Relaxed point defects in Sc2SiO5 (C2/c)

Each is one defect in a periodic cell, named by the atoms that it adds and removes. Nearby atoms may have rearranged, and its site needn't be the most stable one. Unless it was free, the lattice is the bulk crystal's, which may come from another functional.

One interstitial He atom (HeO120Sc48Si24, charge -1, atomic moments summing to 0.8 μB), relaxed in r2SCAN:
193
Lattice="1.6975 9.6384 8.5406 -1.6975 9.6384 -8.5406 -13.6655 0 -0.0011" pbc="T T T"
O -11.695 10.191 -7.938
O -2.445 9.037 -7.634
O -7.965 9.43 -7.45
O -4.222 10.958 -7.289
Sc -4.42 8.884 -7.21
O -13.601 8.6 -6.962
Si -12.041 9.01 -6.885
He -9.812 10.217 -6.405
O -6.025 8.601 -5.851
Si -7.586 9.01 -5.928
O -12.895 11.891 -5.861
Si -14.476 12.242 -5.9
O -8.584 7.775 -5.554
Sc -1.541 8.885 -5.6
Sc -8.361 12.127 -5.604
O -1.739 10.959 -5.521
O -4.674 6.252 -5.418
O -11.663 9.432 -5.363
O -4.685 12.691 -5.425
O -3.516 9.036 -5.177
O -10.357 12.259 -5.177
O -7.93 10.191 -4.874
O -1.172 6.96 -4.828
O -1.186 13.393 -4.824
Sc -10.436 7.997 -4.408
Sc -3.575 11.223 -4.392
Sc -11.786 4.858 -4.151
Sc -4.933 8.063 -4.135
Sc -11.789 11.287 -4.14
Sc -4.953 14.497 -4.149
O -7.361 5.901 -3.717
O -14.222 9.101 -3.701
O -7.369 12.326 -3.709
O -5.004 3.823 -3.359
O -5.001 10.255 -3.357
O -11.842 7.032 -3.349
O -11.845 13.474 -3.348
O -3.836 6.589 -3.11
O -10.649 9.822 -3.139
O -3.849 13.024 -3.118
O -13.616 5.112 -3.021
O -6.782 8.329 -3.027
O -13.622 11.537 -3.019
O -6.785 14.753 -3.023
Sc -6.988 3.977 -2.938
Sc -13.828 7.183 -2.935
Sc -6.987 10.399 -2.949
Sc -13.829 13.612 -2.935
O -2.463 4.21 -2.668
O -9.302 7.426 -2.685
O -2.472 10.649 -2.664
O -9.302 13.857 -2.665
Si -0.887 3.837 -2.639
Si -7.726 7.058 -2.645
Si -0.899 10.265 -2.633
Si -7.726 13.482 -2.635
Si -10.205 3.844 -1.636
O -8.63 4.217 -1.605
Si -3.374 7.05 -1.624
O -1.799 7.424 -1.591
Si -10.2 10.271 -1.646
O -8.625 10.646 -1.606
Si -3.379 13.476 -1.631
O -1.803 13.847 -1.601
Si -10.206 16.696 -1.625
O -8.629 17.064 -1.586
O -4.31 1.899 -1.253
Sc -4.104 3.974 -1.336
Sc -10.937 7.187 -1.34
O -4.316 8.326 -1.253
Sc -4.111 10.4 -1.335
O -11.148 11.541 -1.265
Sc -10.945 13.617 -1.333
O -4.316 14.751 -1.25
Sc -4.105 16.822 -1.338
O -0.417 3.386 -1.152
O -11.146 5.115 -1.248
O -7.262 6.607 -1.155
O -0.431 16.227 -1.158
O -0.429 9.814 -1.146
O -7.255 13.029 -1.149
O -6.086 3.835 -0.921
O -12.922 7.044 -0.914
O -6.092 10.252 -0.918
O -12.928 13.461 -0.911
O -6.09 16.671 -0.923
O -10.563 2.688 -0.561
O -10.56 9.113 -0.574
O -3.739 12.322 -0.556
O -10.571 15.541 -0.551
O -3.738 5.897 -0.55
Sc -6.142 1.648 -0.13
Sc -12.978 4.859 -0.122
Sc -6.15 8.071 -0.122
Sc -12.978 11.281 -0.125
Sc -6.144 14.496 -0.121
Sc -12.997 17.701 -0.136
Sc -0.691 1.585 0.121
Sc -7.516 4.795 0.118
Sc -0.682 8.008 0.123
Sc -7.516 11.222 0.115
Sc -0.69 14.425 0.12
Sc -7.495 17.635 0.136
O -3.079 3.753 0.552
O -9.935 6.976 0.558
O -3.101 10.179 0.558
O -9.93 13.399 0.558
O -3.093 16.598 0.557
O -7.572 2.621 0.907
O -0.738 5.826 0.914
O -7.573 9.042 0.914
O -0.741 12.242 0.915
O -7.573 15.47 0.913
O -6.409 6.268 1.148
O -13.257 15.891 1.147
O -13.246 3.054 1.152
O -9.349 4.55 1.246
O -13.237 9.478 1.151
O -9.348 10.967 1.242
O -6.409 12.691 1.152
Sc -9.567 2.488 1.333
Sc -2.722 5.677 1.337
O -2.517 7.75 1.251
Sc -9.558 8.896 1.331
Sc -2.726 12.099 1.337
O -2.518 14.168 1.25
Sc -9.559 15.328 1.335
O -9.345 17.413 1.284
O -5.034 2.251 1.589
Si -3.455 2.603 1.627
O -11.866 5.438 1.601
Si -10.291 5.82 1.633
O -5.035 8.651 1.599
Si -3.46 9.023 1.631
O -11.864 11.862 1.595
Si -10.289 12.239 1.628
O -5.031 15.079 1.602
Si -3.453 15.446 1.635
Si -5.941 5.82 2.636
Si -12.772 9.023 2.639
Si -5.943 12.24 2.641
Si -12.78 15.446 2.634
O -4.367 5.438 2.667
O -11.196 8.651 2.67
O -4.367 11.863 2.674
O -11.202 15.078 2.666
Sc 0.156 5.678 2.935
Sc -6.674 8.897 2.939
Sc 0.161 12.099 2.934
Sc -6.672 15.329 2.935
O -6.884 4.55 3.023
O -0.049 7.751 3.02
O -6.884 10.968 3.027
O -0.049 14.168 3.02
O -9.823 6.268 3.121
O -2.995 9.478 3.118
O -9.823 12.691 3.116
O -1.829 5.826 3.355
O -8.659 9.041 3.354
O -1.825 12.243 3.356
O -8.658 15.47 3.355
O -6.297 6.976 3.71
O 0.534 10.179 3.713
O -6.302 13.4 3.71
Sc -1.885 8.008 4.147
Sc -8.718 4.795 4.152
Sc -8.718 11.222 4.153
Sc -1.878 14.425 4.15
Sc -10.082 8.071 4.392
Sc -3.255 11.281 4.396
O -12.497 5.895 4.822
O -5.674 9.113 4.843
O -12.496 12.321 4.826
O -3.313 7.044 5.183
O -10.143 10.251 5.188
O -8.973 6.606 5.427
O -2.139 9.814 5.417
O -8.979 13.029 5.419
O -11.918 8.324 5.523
O -5.086 11.54 5.533
Sc -5.299 7.186 5.609
Sc -12.124 10.399 5.603
Si 0.805 7.049 5.896
O -0.77 7.423 5.863
Si -6.035 10.27 5.915
O -7.61 10.645 5.876
Si -1.67 10.266 6.904
O -0.097 10.649 6.935
Sc -9.249 10.399 7.218
O -9.452 8.33 7.296
O -5.587 9.822 7.409
O -11.233 10.255 7.627
O -2.013 9.101 7.971
